Relaxed crystal structures

AlH3 (Fd-3m), relaxed in HSE06:
{"group": "Fd-3m", "origin": 2, "cell": {"a": 9.005}, "sites": [["Al", "16c", 0, 0, 0], ["H", "48f", 0.3198, 0.125, 0.125]]}

InAlF4 (P4/mbm), relaxed in HSE06:
{"group": "P4/mbm", "cell": {"a": 5.124, "c": 6.475}, "sites": [["Al", "2a", 0, 0, 0], ["In", "2c", 0, 0.5, 0.5], ["F", "4e", 0, 0, 0.2741], ["F", "4g", 0.2859, 0.7859, 0]]}

Cs2InAlF6 (Fm-3m), relaxed in HSE06:
{"group": "Fm-3m", "cell": {"a": 9.099}, "sites": [["Al", "4a", 0, 0, 0], ["In", "4b", 0.5, 0.5, 0.5], ["Cs", "8c", 0.25, 0.25, 0.25], ["F", "24e", 0.2008, 0, 0]]}

Cs2AgAlF6 (Fm-3m), relaxed in HSE06:
{"group": "Fm-3m", "cell": {"a": 8.784}, "sites": [["Al", "4a", 0, 0, 0], ["Ag", "4b", 0.5, 0.5, 0.5], ["Cs", "8c", 0.25, 0.25, 0.25], ["F", "24e", 0.2085, 0, 0]]}

InAlCl4 (Pnna), relaxed in HSE06:
{"group": "Pnna", "cell": {"a": 7.422, "b": 10.439, "c": 10.103}, "sites": [["In", "4d", 0.661, 0.25, 0.25], ["Al", "4c", 0.25, 0, 0.1868], ["Cl", "8e", 0.3107, 0.1649, 0.0674], ["Cl", "8e", 0.0169, 0.0316, 0.3089]]}

InAlBr4 (Pnna), relaxed in r2SCAN:
{"group": "Pnna", "cell": {"a": 7.788, "b": 10.362, "c": 10.342}, "sites": [["In", "4d", 0.6522, 0.25, 0.25], ["Al", "4c", 0.25, 0, 0.1836], ["Br", "8e", 0.3262, 0.1752, 0.0567], ["Br", "8e", 0.014, 0.043, 0.313]]}

NaAgAl2F8 (Amm2), relaxed in r2SCAN:
{"group": "Amm2", "cell": {"a": 5.346, "b": 3.645, "c": 15.118}, "sites": [["Ag", "2a", 0, 0, 0.306], ["Na", "2b", 0.5, 0, 0.6896], ["Al", "2a", 0, 0, 0.0778], ["Al", "2b", 0.5, 0, 0.9128], ["F", "4c", 0.2478, 0, -0.0067], ["F", "2a", 0, 0, 0.5732], ["F", "2b", 0.5, 0, 0.4165], ["F", "4c", 0.2383, 0, 0.1597], ["F", "4c", 0.2745, 0, 0.8258]]}

NaAgAl2F8 (Amm2), relaxed in HSE06:
{"group": "Amm2", "cell": {"a": 5.381, "b": 3.651, "c": 15.355}, "sites": [["Ag", "2a", 0, 0, 0.305], ["Na", "2b", 0.5, 0, 0.6911], ["Al", "2a", 0, 0, 0.078], ["Al", "2b", 0.5, 0, 0.9156], ["F", "4c", 0.2481, 0, -0.0048], ["F", "2a", 0, 0, 0.5737], ["F", "2b", 0.5, 0, 0.4197], ["F", "4c", 0.236, 0, 0.1591], ["F", "4c", 0.2762, 0, 0.83]]}

NaAgAl2F8 (P21/m), relaxed in r2SCAN:
{"group": "P2_1/m", "cell": {"a": 7.202, "b": 5.31, "c": 7.746, "beta": 102.98}, "sites": [["Ag", "2e", 0.9113, 0.25, 0.1314], ["Na", "2e", 0.4026, 0.25, 0.0928], ["Al", "2e", 0.7879, 0.25, 0.6655], ["Al", "2e", 0.2913, 0.25, 0.6621], ["F", "2e", 0.047, 0.25, 0.6945], ["F", "2e", 0.529, 0.25, 0.6182], ["F", "4f", 0.8061, 0.0154, 0.8324], ["F", "4f", 0.3539, 0.017, 0.83], ["F", "4f", 0.7783, -0.0004, 0.5014]]}

NaAg2Al3F12 (Cmcm), relaxed in HSE06:
{"group": "Cmcm", "cell": {"a": 10.947, "b": 15.473, "c": 5.377}, "sites": [["Na", "4c", 0, 0.3013, 0.25], ["Ag", "8g", 0.3277, 0.3096, 0.25], ["Al", "4c", 0, 0.0815, 0.25], ["Al", "8g", 0.3354, 0.0796, 0.25], ["F", "4a", 0, 0, 0], ["F", "8e", 0.3254, 0, 0], ["F", "8g", 0.1672, 0.0815, 0.25], ["F", "4c", 0, 0.5651, 0.25], ["F", "8f", 0, 0.1651, 0.0221], ["F", "16h", 0.3449, 0.1619, 0.0191]]}

NaAgAl2F8 (P21/m), relaxed in HSE06:
{"group": "P2_1/m", "cell": {"a": 7.246, "b": 5.354, "c": 7.846, "beta": 102.96}, "sites": [["Ag", "2e", 0.9098, 0.25, 0.1285], ["Na", "2e", 0.4032, 0.25, 0.0973], ["Al", "2e", 0.7871, 0.25, 0.6627], ["Al", "2e", 0.2916, 0.25, 0.6618], ["F", "2e", 0.0447, 0.25, 0.6847], ["F", "2e", 0.53, 0.25, 0.6233], ["F", "4f", 0.8082, 0.0174, 0.8278], ["F", "4f", 0.351, 0.02, 0.829], ["F", "4f", 0.7718, 0.0003, 0.4998]]}

NaAgAl2F8 (P21/c), relaxed in HSE06:
{"group": "P2_1/c", "cell": {"a": 11.915, "b": 4.834, "c": 5.249, "beta": 104.2}, "sites": [["Na", "2a", 0, 0, 0], ["Ag", "2b", 0.5, 0, 0], ["Al", "4e", 0.2399, -0.0019, 0.4838], ["F", "4e", 0.3845, 0.1131, 0.5594], ["F", "4e", 0.0968, 0.8802, 0.4061], ["F", "4e", 0.1999, 0.2705, 0.6935], ["F", "4e", 0.2797, 0.7305, 0.2717]]}
